Relaxed structures from a DFT study of these cases:
- O in place of one Ru atom 1.3 Å below the Al-terminated RuAl(100) surface
- O in place of one Ru atom 4.3 Å below the Al-terminated RuAl(100) surface

They can include metastable forms, forms that only their symmetry keeps from distorting, and reference structures, such as a clean host or a free molecule. Many lattices were held, and may come from another functional. Learned potentials proposed many of the starting structures, and made any amorphous part.

A slab (40 Al, 1 O and 31 Ru atoms), relaxed in rev-vdW-DF2 with the first 24 atoms held:
72
Lattice="8.4615 0 0 0 8.4615 0 0 0 25.5" pbc="T T F"
Al 0 0 5.5
Al 4.231 0 5.5
Al 2.115 2.115 5.5
Al 6.346 2.115 5.5
Al 0 4.231 5.5
Al 4.231 4.231 5.5
Al 2.115 6.346 5.5
Al 6.346 6.346 5.5
Ru 2.115 0 6.996
Ru 6.346 0 6.996
Ru 0 2.115 6.996
Ru 4.231 2.115 6.996
Ru 2.115 4.231 6.996
Ru 6.346 4.231 6.996
Ru 0 6.346 6.996
Ru 4.231 6.346 6.996
Al 0 0 8.492
Al 4.231 0 8.492
Al 2.115 2.115 8.492
Al 6.346 2.115 8.492
Al 0 4.231 8.492
Al 4.231 4.231 8.492
Al 2.115 6.346 8.492
Al 6.346 6.346 8.492
Ru 2.115 0.001 9.98
Ru 6.346 0 9.989
Ru 4.233 2.116 9.987
Ru 8.46 2.116 9.987
Ru 2.115 4.232 9.983
Ru 6.346 4.23 9.983
Ru 4.233 6.344 9.985
Ru 8.459 6.344 9.985
Al 4.239 -0.001 11.467
Al 8.453 -0.001 11.467
Al 2.115 2.129 11.466
Al 6.346 2.128 11.486
Al 4.241 4.228 11.483
Al 8.451 4.228 11.483
Al 2.115 6.338 11.463
Al 6.346 6.335 11.484
Ru 2.115 0.006 12.944
Ru 2.115 4.231 12.95
Ru 6.346 0.005 12.955
Ru 0.016 2.095 12.984
Ru 4.214 2.095 12.984
Ru 6.346 4.228 12.99
Ru 0.017 6.361 12.971
Ru 4.214 6.361 12.971
Al 0.01 4.212 14.427
Al 4.22 4.212 14.427
Al 2.115 6.373 14.441
Al 6.346 6.374 14.423
Al 4.253 0.005 14.46
Al 8.439 0.005 14.46
Al 2.115 2.108 14.462
Al 6.346 2.09 14.457
Ru 0.018 2.094 16.048
Ru 4.212 2.094 16.047
Ru 6.346 4.222 15.991
Ru 2.115 4.265 15.956
Ru 4.244 6.345 15.954
Ru 8.448 6.345 15.953
Ru 6.346 8.459 16.065
Al 2.115 2.181 17.221
Al 2.115 6.381 17.212
Al 0.395 8.429 17.174
Al 3.835 8.429 17.174
Al 6.345 2.104 17.288
Al 0.009 4.254 17.251
Al 4.221 4.254 17.251
Al 6.346 6.357 17.274
O 2.115 8.046 18.016

A slab (40 Al, 1 O and 31 Ru atoms), relaxed in rev-vdW-DF2 with the first 24 atoms held:
72
Lattice="8.4615 0 0 0 8.4615 0 0 0 25.5" pbc="T T F"
Al 0 0 5.5
Al 4.231 0 5.5
Al 2.115 2.115 5.5
Al 6.346 2.115 5.5
Al 0 4.231 5.5
Al 4.231 4.231 5.5
Al 2.115 6.346 5.5
Al 6.346 6.346 5.5
Ru 2.115 0 6.996
Ru 6.346 0 6.996
Ru 0 2.115 6.996
Ru 4.231 2.115 6.996
Ru 2.115 4.231 6.996
Ru 6.346 4.231 6.996
Ru 0 6.346 6.996
Ru 4.231 6.346 6.996
Al 0 0 8.492
Al 4.231 0 8.492
Al 2.115 2.115 8.492
Al 6.346 2.115 8.492
Al 0 4.231 8.492
Al 4.231 4.231 8.492
Al 2.115 6.346 8.492
Al 6.346 6.346 8.492
Ru 2.114 0.001 9.981
Ru 6.345 -0.001 9.986
Ru 4.233 2.116 9.986
Ru 8.46 2.117 9.987
Ru 2.116 4.232 9.986
Ru 6.347 4.23 9.985
Ru 4.234 6.343 9.986
Ru 8.461 6.344 9.986
Al 8.45 0.001 11.468
Al 2.114 2.127 11.468
Al 6.348 2.125 11.485
Al 4.242 4.228 11.484
Al 8.452 4.229 11.485
Al 2.118 6.339 11.465
Al 6.349 6.336 11.484
Al 4.238 8.459 11.465
Ru 2.112 0.004 12.947
Ru 6.345 0.003 12.955
Ru 0.016 2.1 12.989
Ru 4.215 2.094 12.978
Ru 2.112 4.232 12.955
Ru 6.349 4.228 12.991
Ru 0.022 6.362 12.978
Ru 4.217 6.36 12.968
Al 6.348 2.094 14.447
Al 0.021 4.229 14.447
Al 4.21 4.201 14.424
Al 6.376 6.366 14.424
Al 4.228 0.008 14.452
Al 8.446 0.003 14.457
Al 2.113 2.131 14.457
Al 2.107 6.348 14.452
Ru 4.257 6.32 15.893
Ru 0.011 2.105 16.05
Ru 4.215 2.094 16.02
Ru 6.351 4.226 15.999
Ru 2.121 4.265 16.033
Ru 0.022 6.362 16.02
Ru 6.312 8.456 16.033
Al 2.124 2.026 17.197
Al 0.089 8.452 17.197
Al 6.326 2.105 17.279
Al 4.223 4.247 17.263
Al 0.01 4.251 17.279
Al 6.33 6.353 17.263
Al 2.152 6.513 17.256
Al 4.064 8.425 17.257
O 2.591 7.986 18.203

A slab (40 Al, 1 O and 31 Ru atoms), relaxed in rev-vdW-DF2 with the first 24 atoms held:
72
Lattice="8.4615 0 0 0 8.4615 0 0 0 25.5" pbc="T T F"
Al 0 0 5.5
Al 4.231 0 5.5
Al 2.115 2.115 5.5
Al 6.346 2.115 5.5
Al 0 4.231 5.5
Al 4.231 4.231 5.5
Al 2.115 6.346 5.5
Al 6.346 6.346 5.5
Ru 2.115 0 6.996
Ru 6.346 0 6.996
Ru 0 2.115 6.996
Ru 4.231 2.115 6.996
Ru 2.115 4.231 6.996
Ru 6.346 4.231 6.996
Ru 0 6.346 6.996
Ru 4.231 6.346 6.996
Al 0 0 8.492
Al 4.231 0 8.492
Al 2.115 2.115 8.492
Al 6.346 2.115 8.492
Al 0 4.231 8.492
Al 4.231 4.231 8.492
Al 2.115 6.346 8.492
Al 6.346 6.346 8.492
Ru 2.126 0.011 9.97
Ru 4.229 2.114 9.982
Ru 8.456 2.112 9.974
Ru 2.101 4.232 10.008
Ru 6.351 4.236 9.998
Ru 4.227 6.341 9.974
Ru 0.022 6.368 9.967
Ru 6.348 8.448 10.008
Al 8.408 0.061 11.481
Al 2.104 2.11 11.469
Al 6.334 2.12 11.478
Al 4.235 4.219 11.478
Al 8.455 4.195 11.477
Al 2.175 6.293 11.481
Al 6.31 6.34 11.477
Al 4.225 8.451 11.469
O 0.551 6.898 12.163
Ru 2.122 0.008 12.942
Ru 6.296 0.01 12.998
Ru 4.206 2.091 12.991
Ru 8.447 2.098 12.993
Ru 2.125 4.181 12.999
Ru 6.351 4.236 12.976
Ru 4.213 6.332 12.993
Al 8.451 0.013 14.477
Al 2.106 2.086 14.481
Al 6.335 2.123 14.477
Al 4.238 4.22 14.477
Al 8.455 4.234 14.458
Al 2.128 6.337 14.477
Al 6.348 6.34 14.458
Al 4.201 8.452 14.481
Ru 4.224 2.109 16.044
Ru 8.455 2.115 16.039
Ru 2.106 4.228 16.022
Ru 6.35 4.235 16.024
Ru 0 6.347 15.998
Ru 4.23 6.34 16.039
Ru 2.095 8.442 16.036
Ru 6.342 8.453 16.022
Al 2.106 2.108 17.284
Al 6.343 2.112 17.284
Al 4.228 4.227 17.284
Al 8.459 4.232 17.285
Al 2.113 6.332 17.29
Al 6.347 6.343 17.285
Al 4.223 8.451 17.284
Al 8.447 8.46 17.29

A slab (40 Al, 1 O and 31 Ru atoms), relaxed in rev-vdW-DF2 with the first 24 atoms held:
72
Lattice="8.4615 0 0 0 8.4615 0 0 0 25.5" pbc="T T F"
Al 0 0 5.5
Al 4.231 0 5.5
Al 2.115 2.115 5.5
Al 6.346 2.115 5.5
Al 0 4.231 5.5
Al 4.231 4.231 5.5
Al 2.115 6.346 5.5
Al 6.346 6.346 5.5
Ru 2.115 0 6.996
Ru 6.346 0 6.996
Ru 0 2.115 6.996
Ru 4.231 2.115 6.996
Ru 2.115 4.231 6.996
Ru 6.346 4.231 6.996
Ru 0 6.346 6.996
Ru 4.231 6.346 6.996
Al 0 0 8.492
Al 4.231 0 8.492
Al 2.115 2.115 8.492
Al 6.346 2.115 8.492
Al 0 4.231 8.492
Al 4.231 4.231 8.492
Al 2.115 6.346 8.492
Al 6.346 6.346 8.492
Ru 0 2.099 9.983
Ru 4.231 2.126 9.982
Ru 2.11 4.242 10.009
Ru 6.352 4.242 10.009
Ru 4.231 6.345 9.98
Ru 0 6.359 9.958
Ru 2.112 8.455 9.998
Ru 6.35 8.455 9.999
Al 0 4.196 11.422
Al 4.231 0.007 11.475
Al 2.115 2.101 11.476
Al 6.347 2.101 11.476
Al 4.231 4.236 11.499
Al 2.142 6.348 11.477
Al 6.321 6.348 11.477
Al 0 8.436 11.493
Ru 0.001 2.058 12.99
Ru 4.231 2.147 12.982
Ru 2.104 4.19 12.984
Ru 6.359 4.189 12.984
O -0.001 5.226 12.967
Ru 4.231 6.362 12.991
Ru 2.115 8.444 12.981
Ru 6.348 8.444 12.981
Al 4.231 0.011 14.473
Al 2.118 2.1 14.473
Al 6.345 2.099 14.473
Al 0.001 4.224 14.531
Al 4.231 4.236 14.458
Al 2.116 6.35 14.481
Al 6.346 6.35 14.481
Al 0.001 8.407 14.464
Ru 0.001 2.108 16.029
Ru 4.232 2.124 16.032
Ru 2.106 4.242 16.012
Ru 6.358 4.242 16.012
Ru 4.231 6.347 16.035
Ru 2.108 8.454 16.024
Ru 6.355 8.454 16.024
Ru 0 6.351 16.132
Al 0.001 0.023 17.312
Al 4.232 0.006 17.278
Al 2.117 2.116 17.277
Al 6.347 2.116 17.277
Al 0.001 4.2 17.314
Al 4.232 4.232 17.278
Al 2.142 6.347 17.31
Al 6.321 6.346 17.31
